Relaxed structures from a DFT study of CN adsorbed on Ir(111) precovered with 7.8 CH per nm²

They can include metastable forms and reference structures, such as a clean host or a free molecule. Learned potentials proposed many of the starting structures, and made any amorphous part.

A slab (C9H8Ir96N), relaxed in rev-vdW-DF2 with the first 64 atoms held:
114
Lattice="10.9144 0 0 -5.4572 9.4522 0 0 0 27.5" pbc="T T F"
Ir 1.364 0.788 6
Ir 4.093 0.788 6
Ir 6.822 0.788 6
Ir 9.55 0.788 6
Ir 0 3.151 6
Ir 2.729 3.151 6
Ir 5.457 3.151 6
Ir 8.186 3.151 6
Ir -1.364 5.514 6
Ir 1.364 5.514 6
Ir 4.093 5.514 6
Ir 6.822 5.514 6
Ir -2.729 7.877 6
Ir 0 7.877 6
Ir 2.729 7.877 6
Ir 5.457 7.877 6
Ir 0 0 8.228
Ir 2.729 0 8.228
Ir 5.457 0 8.228
Ir 8.186 0 8.228
Ir -1.364 2.363 8.228
Ir 1.364 2.363 8.228
Ir 4.093 2.363 8.228
Ir 6.822 2.363 8.228
Ir -2.729 4.726 8.228
Ir 0 4.726 8.228
Ir 2.729 4.726 8.228
Ir 5.457 4.726 8.228
Ir -4.093 7.089 8.228
Ir -1.364 7.089 8.228
Ir 1.364 7.089 8.228
Ir 4.093 7.089 8.228
Ir 0 1.575 10.456
Ir 2.729 1.575 10.456
Ir 5.457 1.575 10.456
Ir 8.186 1.575 10.456
Ir -1.364 3.938 10.456
Ir 1.364 3.938 10.456
Ir 4.093 3.938 10.456
Ir 6.822 3.938 10.456
Ir -2.729 6.301 10.456
Ir 0 6.301 10.456
Ir 2.729 6.301 10.456
Ir 5.457 6.301 10.456
Ir -4.093 8.665 10.456
Ir -1.364 8.665 10.456
Ir 1.364 8.665 10.456
Ir 4.093 8.665 10.456
Ir 1.364 0.788 12.684
Ir 4.093 0.788 12.684
Ir 6.822 0.788 12.684
Ir 9.55 0.788 12.684
Ir 0 3.151 12.684
Ir 2.729 3.151 12.684
Ir 5.457 3.151 12.684
Ir 8.186 3.151 12.684
Ir -1.364 5.514 12.684
Ir 1.364 5.514 12.684
Ir 4.093 5.514 12.684
Ir 6.822 5.514 12.684
Ir -2.729 7.877 12.684
Ir 0 7.877 12.684
Ir 2.729 7.877 12.684
Ir 5.457 7.877 12.684
Ir 5.454 0.001 14.931
Ir 8.184 0.003 14.87
Ir -1.347 2.362 14.931
Ir 1.372 2.358 14.878
Ir 4.094 2.363 14.872
Ir 6.826 2.365 14.864
Ir -2.72 4.731 14.871
Ir 0 4.723 14.865
Ir 2.72 4.72 14.936
Ir 5.456 4.715 14.918
Ir -4.081 7.089 14.868
Ir -1.354 7.1 14.936
Ir 1.365 7.095 14.873
Ir 4.103 7.085 14.921
Ir 5.455 9.443 14.864
Ir 2.735 0.002 14.955
Ir 8.209 1.543 17.139
Ir 6.902 3.914 17.145
Ir -1.369 3.963 17.136
Ir -2.738 6.271 17.128
Ir 1.411 8.634 17.126
Ir 4.085 8.7 17.131
Ir 0.002 1.546 17.236
Ir 2.77 1.571 17.208
Ir 5.491 1.557 17.223
Ir 1.341 3.914 17.218
Ir 0.009 6.306 17.225
Ir -4.08 8.624 17.228
Ir -1.346 8.659 17.194
Ir 4.106 3.963 17.255
Ir 5.467 6.245 17.253
Ir 2.789 6.292 17.253
C 6.933 2.371 18.426
C 1.386 2.34 18.473
C 4.136 2.355 18.487
C -0.079 4.712 18.456
C -4.016 7.009 18.472
C 1.402 7.153 18.466
C 5.396 9.386 18.458
C 4.12 5.505 18.566
C -1.338 8.644 19.163
H 6.948 2.402 19.524
H 1.41 2.33 19.57
H 4.135 2.315 19.584
H -0.089 4.678 19.553
H -3.938 7.028 19.567
H 1.345 7.204 19.561
H 5.393 9.342 19.555
H 4.122 5.507 19.662
N -1.347 8.64 20.336

A slab (C9H8Ir96N), relaxed in rev-vdW-DF2 with the first 64 atoms held:
114
Lattice="10.9144 0 0 -5.4572 9.4522 0 0 0 27.5" pbc="T T F"
Ir 1.364 0.788 6
Ir 4.093 0.788 6
Ir 6.822 0.788 6
Ir 9.55 0.788 6
Ir 0 3.151 6
Ir 2.729 3.151 6
Ir 5.457 3.151 6
Ir 8.186 3.151 6
Ir -1.364 5.514 6
Ir 1.364 5.514 6
Ir 4.093 5.514 6
Ir 6.822 5.514 6
Ir -2.729 7.877 6
Ir 0 7.877 6
Ir 2.729 7.877 6
Ir 5.457 7.877 6
Ir 0 0 8.228
Ir 2.729 0 8.228
Ir 5.457 0 8.228
Ir 8.186 0 8.228
Ir -1.364 2.363 8.228
Ir 1.364 2.363 8.228
Ir 4.093 2.363 8.228
Ir 6.822 2.363 8.228
Ir -2.729 4.726 8.228
Ir 0 4.726 8.228
Ir 2.729 4.726 8.228
Ir 5.457 4.726 8.228
Ir -4.093 7.089 8.228
Ir -1.364 7.089 8.228
Ir 1.364 7.089 8.228
Ir 4.093 7.089 8.228
Ir 0 1.575 10.456
Ir 2.729 1.575 10.456
Ir 5.457 1.575 10.456
Ir 8.186 1.575 10.456
Ir -1.364 3.938 10.456
Ir 1.364 3.938 10.456
Ir 4.093 3.938 10.456
Ir 6.822 3.938 10.456
Ir -2.729 6.301 10.456
Ir 0 6.301 10.456
Ir 2.729 6.301 10.456
Ir 5.457 6.301 10.456
Ir -4.093 8.665 10.456
Ir -1.364 8.665 10.456
Ir 1.364 8.665 10.456
Ir 4.093 8.665 10.456
Ir 1.364 0.788 12.684
Ir 4.093 0.788 12.684
Ir 6.822 0.788 12.684
Ir 9.55 0.788 12.684
Ir 0 3.151 12.684
Ir 2.729 3.151 12.684
Ir 5.457 3.151 12.684
Ir 8.186 3.151 12.684
Ir -1.364 5.514 12.684
Ir 1.364 5.514 12.684
Ir 4.093 5.514 12.684
Ir 6.822 5.514 12.684
Ir -2.729 7.877 12.684
Ir 0 7.877 12.684
Ir 2.729 7.877 12.684
Ir 5.457 7.877 12.684
Ir -0.002 0.005 14.917
Ir -1.364 2.361 14.876
Ir 1.372 2.352 14.894
Ir 4.11 2.363 14.897
Ir 6.838 2.354 14.914
Ir -2.715 4.727 14.9
Ir 0.009 4.725 14.922
Ir 2.718 4.724 14.87
Ir 5.465 4.726 14.916
Ir -1.363 7.097 14.926
Ir 1.371 7.086 14.884
Ir 4.079 7.074 14.904
Ir 6.808 7.084 14.865
Ir -2.715 9.44 14.908
Ir 0.018 9.432 14.9
Ir 2.744 9.443 14.88
Ir 2.694 1.524 17.142
Ir 1.434 3.93 17.126
Ir 5.502 6.356 17.133
Ir 4.09 8.633 17.123
Ir 5.426 1.594 17.165
Ir 8.219 1.599 17.227
Ir 6.775 3.912 17.163
Ir -1.357 3.965 17.228
Ir -2.718 6.281 17.224
Ir -0.032 6.287 17.208
Ir -4.089 8.682 17.235
Ir -1.318 8.73 17.193
Ir 1.358 8.673 17.2
Ir 0.045 1.607 17.256
Ir 4.126 3.924 17.254
Ir 2.768 6.281 17.255
C 2.782 9.427 18.421
C 1.414 0.807 18.52
C -1.333 2.41 18.507
C 5.505 3.104 18.493
C 2.711 4.654 18.483
C -1.364 5.527 18.532
C 1.323 7.087 18.459
C 6.807 7.077 18.481
C -1.307 8.738 19.159
H 2.842 9.372 19.516
H 1.508 0.81 19.613
H -1.344 2.387 19.603
H 5.551 3.056 19.588
H 2.635 4.644 19.578
H -1.361 5.57 19.627
H 1.31 7.103 19.556
H 6.799 7.074 19.578
N -1.313 8.707 20.332

A slab (C9H8Ir96N), relaxed in rev-vdW-DF2 with the first 64 atoms held:
114
Lattice="10.9144 0 0 -5.4572 9.4522 0 0 0 27.5" pbc="T T F"
Ir 1.364 0.788 6
Ir 4.093 0.788 6
Ir 6.822 0.788 6
Ir 9.55 0.788 6
Ir 0 3.151 6
Ir 2.729 3.151 6
Ir 5.457 3.151 6
Ir 8.186 3.151 6
Ir -1.364 5.514 6
Ir 1.364 5.514 6
Ir 4.093 5.514 6
Ir 6.822 5.514 6
Ir -2.729 7.877 6
Ir 0 7.877 6
Ir 2.729 7.877 6
Ir 5.457 7.877 6
Ir 0 0 8.228
Ir 2.729 0 8.228
Ir 5.457 0 8.228
Ir 8.186 0 8.228
Ir -1.364 2.363 8.228
Ir 1.364 2.363 8.228
Ir 4.093 2.363 8.228
Ir 6.822 2.363 8.228
Ir -2.729 4.726 8.228
Ir 0 4.726 8.228
Ir 2.729 4.726 8.228
Ir 5.457 4.726 8.228
Ir -4.093 7.089 8.228
Ir -1.364 7.089 8.228
Ir 1.364 7.089 8.228
Ir 4.093 7.089 8.228
Ir 0 1.575 10.456
Ir 2.729 1.575 10.456
Ir 5.457 1.575 10.456
Ir 8.186 1.575 10.456
Ir -1.364 3.938 10.456
Ir 1.364 3.938 10.456
Ir 4.093 3.938 10.456
Ir 6.822 3.938 10.456
Ir -2.729 6.301 10.456
Ir 0 6.301 10.456
Ir 2.729 6.301 10.456
Ir 5.457 6.301 10.456
Ir -4.093 8.665 10.456
Ir -1.364 8.665 10.456
Ir 1.364 8.665 10.456
Ir 4.093 8.665 10.456
Ir 1.364 0.788 12.684
Ir 4.093 0.788 12.684
Ir 6.822 0.788 12.684
Ir 9.55 0.788 12.684
Ir 0 3.151 12.684
Ir 2.729 3.151 12.684
Ir 5.457 3.151 12.684
Ir 8.186 3.151 12.684
Ir -1.364 5.514 12.684
Ir 1.364 5.514 12.684
Ir 4.093 5.514 12.684
Ir 6.822 5.514 12.684
Ir -2.729 7.877 12.684
Ir 0 7.877 12.684
Ir 2.729 7.877 12.684
Ir 5.457 7.877 12.684
Ir 2.754 0.005 14.935
Ir 5.458 0.005 14.924
Ir -1.356 2.368 14.931
Ir 1.373 2.366 14.873
Ir 4.094 2.362 14.877
Ir 6.816 2.372 14.871
Ir -2.726 4.732 14.857
Ir -0.002 4.722 14.866
Ir 2.72 4.715 14.94
Ir 5.462 4.714 14.929
Ir -4.083 7.094 14.867
Ir -1.353 7.095 14.943
Ir 1.364 7.093 14.872
Ir 4.096 7.072 14.899
Ir 2.735 9.446 14.897
Ir 5.458 9.444 14.891
Ir 6.909 3.895 17.137
Ir -1.371 4.006 17.131
Ir -2.747 6.263 17.133
Ir -4.069 8.623 17.127
Ir 1.377 8.615 17.117
Ir 4.104 8.712 17.142
Ir 0.007 1.515 17.241
Ir 8.234 1.548 17.244
Ir 2.741 1.553 17.211
Ir 5.498 1.557 17.222
Ir 1.334 3.894 17.235
Ir 4.108 3.97 17.243
Ir 0.017 6.302 17.233
Ir 2.788 6.297 17.245
Ir 5.458 6.286 17.246
Ir -1.344 8.667 17.195
C -4.027 7.107 18.435
C 9.568 0.71 18.524
C 1.363 2.299 18.493
C 4.118 2.357 18.468
C 6.886 2.395 18.471
C -0.073 4.707 18.467
C 1.409 7.154 18.471
C 4.125 5.513 18.555
C -1.336 8.64 19.162
H -3.915 7.166 19.526
H 9.569 0.66 19.619
H 1.39 2.314 19.59
H 4.117 2.321 19.565
H 6.843 2.449 19.566
H -0.093 4.676 19.564
H 1.36 7.203 19.567
H 4.123 5.517 19.651
N -1.338 8.628 20.335

A slab (C9H8Ir96N), relaxed in rev-vdW-DF2 with the first 64 atoms held:
114
Lattice="10.9144 0 0 -5.4572 9.4522 0 0 0 27.5" pbc="T T F"
Ir 1.364 0.788 6
Ir 4.093 0.788 6
Ir 6.822 0.788 6
Ir 9.55 0.788 6
Ir 0 3.151 6
Ir 2.729 3.151 6
Ir 5.457 3.151 6
Ir 8.186 3.151 6
Ir -1.364 5.514 6
Ir 1.364 5.514 6
Ir 4.093 5.514 6
Ir 6.822 5.514 6
Ir -2.729 7.877 6
Ir 0 7.877 6
Ir 2.729 7.877 6
Ir 5.457 7.877 6
Ir 0 0 8.228
Ir 2.729 0 8.228
Ir 5.457 0 8.228
Ir 8.186 0 8.228
Ir -1.364 2.363 8.228
Ir 1.364 2.363 8.228
Ir 4.093 2.363 8.228
Ir 6.822 2.363 8.228
Ir -2.729 4.726 8.228
Ir 0 4.726 8.228
Ir 2.729 4.726 8.228
Ir 5.457 4.726 8.228
Ir -4.093 7.089 8.228
Ir -1.364 7.089 8.228
Ir 1.364 7.089 8.228
Ir 4.093 7.089 8.228
Ir 0 1.575 10.456
Ir 2.729 1.575 10.456
Ir 5.457 1.575 10.456
Ir 8.186 1.575 10.456
Ir -1.364 3.938 10.456
Ir 1.364 3.938 10.456
Ir 4.093 3.938 10.456
Ir 6.822 3.938 10.456
Ir -2.729 6.301 10.456
Ir 0 6.301 10.456
Ir 2.729 6.301 10.456
Ir 5.457 6.301 10.456
Ir -4.093 8.665 10.456
Ir -1.364 8.665 10.456
Ir 1.364 8.665 10.456
Ir 4.093 8.665 10.456
Ir 1.364 0.788 12.684
Ir 4.093 0.788 12.684
Ir 6.822 0.788 12.684
Ir 9.55 0.788 12.684
Ir 0 3.151 12.684
Ir 2.729 3.151 12.684
Ir 5.457 3.151 12.684
Ir 8.186 3.151 12.684
Ir -1.364 5.514 12.684
Ir 1.364 5.514 12.684
Ir 4.093 5.514 12.684
Ir 6.822 5.514 12.684
Ir -2.729 7.877 12.684
Ir 0 7.877 12.684
Ir 2.729 7.877 12.684
Ir 5.457 7.877 12.684
Ir 0.013 0.006 14.907
Ir 2.748 0.004 14.915
Ir -1.361 2.367 14.884
Ir 1.367 2.369 14.877
Ir 4.089 2.38 14.879
Ir 6.834 2.362 14.915
Ir -0.004 4.707 14.904
Ir 2.743 4.726 14.925
Ir 5.467 4.745 14.896
Ir 8.182 4.719 14.868
Ir -4.096 7.098 14.882
Ir -1.361 7.086 14.928
Ir 1.355 7.079 14.873
Ir 4.089 7.097 14.879
Ir -0.004 9.449 14.913
Ir 2.733 9.44 14.903
Ir 1.371 3.939 17.132
Ir 4.148 3.929 17.137
Ir 6.826 3.964 17.131
Ir 0.025 6.28 17.124
Ir 4.122 8.646 17.124
Ir -4.07 8.675 17.119
Ir 0.003 1.531 17.24
Ir 8.183 1.518 17.236
Ir 2.759 1.556 17.224
Ir 5.514 1.571 17.217
Ir -1.35 3.934 17.24
Ir -2.692 6.304 17.222
Ir -1.383 8.644 17.186
Ir 1.355 8.675 17.217
Ir 2.718 6.261 17.273
Ir 5.442 6.279 17.256
C 1.389 2.412 18.436
C 8.138 4.703 18.449
C -4.061 7.173 18.436
C 6.825 0.756 18.538
C 9.537 2.317 18.489
C 4.159 2.405 18.453
C 1.273 7.07 18.467
C 4.085 7.155 18.465
C -1.373 8.655 19.152
H 1.4 2.479 19.531
H 8.075 4.681 19.545
H -4.039 7.23 19.533
H 6.782 0.736 19.633
H 9.545 2.35 19.585
H 4.134 2.415 19.551
H 1.205 7.092 19.562
H 4.095 7.248 19.558
N -1.35 8.673 20.325

A slab (C9H8Ir96N), relaxed in rev-vdW-DF2 with the first 64 atoms held:
114
Lattice="10.9144 0 0 -5.4572 9.4522 0 0 0 27.5" pbc="T T F"
Ir 1.364 0.788 6
Ir 4.093 0.788 6
Ir 6.822 0.788 6
Ir 9.55 0.788 6
Ir 0 3.151 6
Ir 2.729 3.151 6
Ir 5.457 3.151 6
Ir 8.186 3.151 6
Ir -1.364 5.514 6
Ir 1.364 5.514 6
Ir 4.093 5.514 6
Ir 6.822 5.514 6
Ir -2.729 7.877 6
Ir 0 7.877 6
Ir 2.729 7.877 6
Ir 5.457 7.877 6
Ir 0 0 8.228
Ir 2.729 0 8.228
Ir 5.457 0 8.228
Ir 8.186 0 8.228
Ir -1.364 2.363 8.228
Ir 1.364 2.363 8.228
Ir 4.093 2.363 8.228
Ir 6.822 2.363 8.228
Ir -2.729 4.726 8.228
Ir 0 4.726 8.228
Ir 2.729 4.726 8.228
Ir 5.457 4.726 8.228
Ir -4.093 7.089 8.228
Ir -1.364 7.089 8.228
Ir 1.364 7.089 8.228
Ir 4.093 7.089 8.228
Ir 0 1.575 10.456
Ir 2.729 1.575 10.456
Ir 5.457 1.575 10.456
Ir 8.186 1.575 10.456
Ir -1.364 3.938 10.456
Ir 1.364 3.938 10.456
Ir 4.093 3.938 10.456
Ir 6.822 3.938 10.456
Ir -2.729 6.301 10.456
Ir 0 6.301 10.456
Ir 2.729 6.301 10.456
Ir 5.457 6.301 10.456
Ir -4.093 8.665 10.456
Ir -1.364 8.665 10.456
Ir 1.364 8.665 10.456
Ir 4.093 8.665 10.456
Ir 1.364 0.788 12.684
Ir 4.093 0.788 12.684
Ir 6.822 0.788 12.684
Ir 9.55 0.788 12.684
Ir 0 3.151 12.684
Ir 2.729 3.151 12.684
Ir 5.457 3.151 12.684
Ir 8.186 3.151 12.684
Ir -1.364 5.514 12.684
Ir 1.364 5.514 12.684
Ir 4.093 5.514 12.684
Ir 6.822 5.514 12.684
Ir -2.729 7.877 12.684
Ir 0 7.877 12.684
Ir 2.729 7.877 12.684
Ir 5.457 7.877 12.684
Ir 5.458 0.002 14.929
Ir 8.194 0.014 14.897
Ir 1.353 2.348 14.899
Ir 4.082 2.359 14.874
Ir 6.82 2.37 14.871
Ir 9.549 2.361 14.895
Ir -2.71 4.718 14.9
Ir 0.018 4.718 14.873
Ir 2.73 4.736 14.909
Ir 5.459 4.714 14.916
Ir -4.081 7.084 14.875
Ir -1.355 7.089 14.927
Ir 1.362 7.102 14.879
Ir 4.106 7.084 14.914
Ir -2.717 9.439 14.93
Ir 5.453 9.442 14.871
Ir 2.736 1.589 17.124
Ir 1.358 3.914 17.124
Ir 6.862 3.922 17.133
Ir -2.73 6.276 17.131
Ir 1.404 8.653 17.124
Ir 4.105 8.684 17.128
Ir 8.171 1.543 17.229
Ir 0.049 1.557 17.237
Ir 5.448 1.563 17.229
Ir -1.359 3.965 17.232
Ir 4.063 3.965 17.247
Ir 0.019 6.319 17.229
Ir -4.061 8.642 17.229
Ir -1.35 8.658 17.188
Ir 5.467 6.244 17.253
Ir 2.793 6.317 17.254
C 6.809 2.414 18.449
C 0.075 4.714 18.443
C 5.433 9.392 18.45
C 4.01 2.338 18.465
C -1.355 2.355 18.457
C -4.014 7.015 18.469
C 1.408 7.177 18.468
C 4.111 5.505 18.563
C -1.337 8.656 19.155
H 6.809 2.48 19.545
H 0.146 4.677 19.538
H 5.377 9.352 19.545
H 3.999 2.271 19.56
H -1.358 2.352 19.554
H -3.944 7.037 19.564
H 1.356 7.223 19.563
H 4.111 5.502 19.659
N -1.334 8.655 20.328
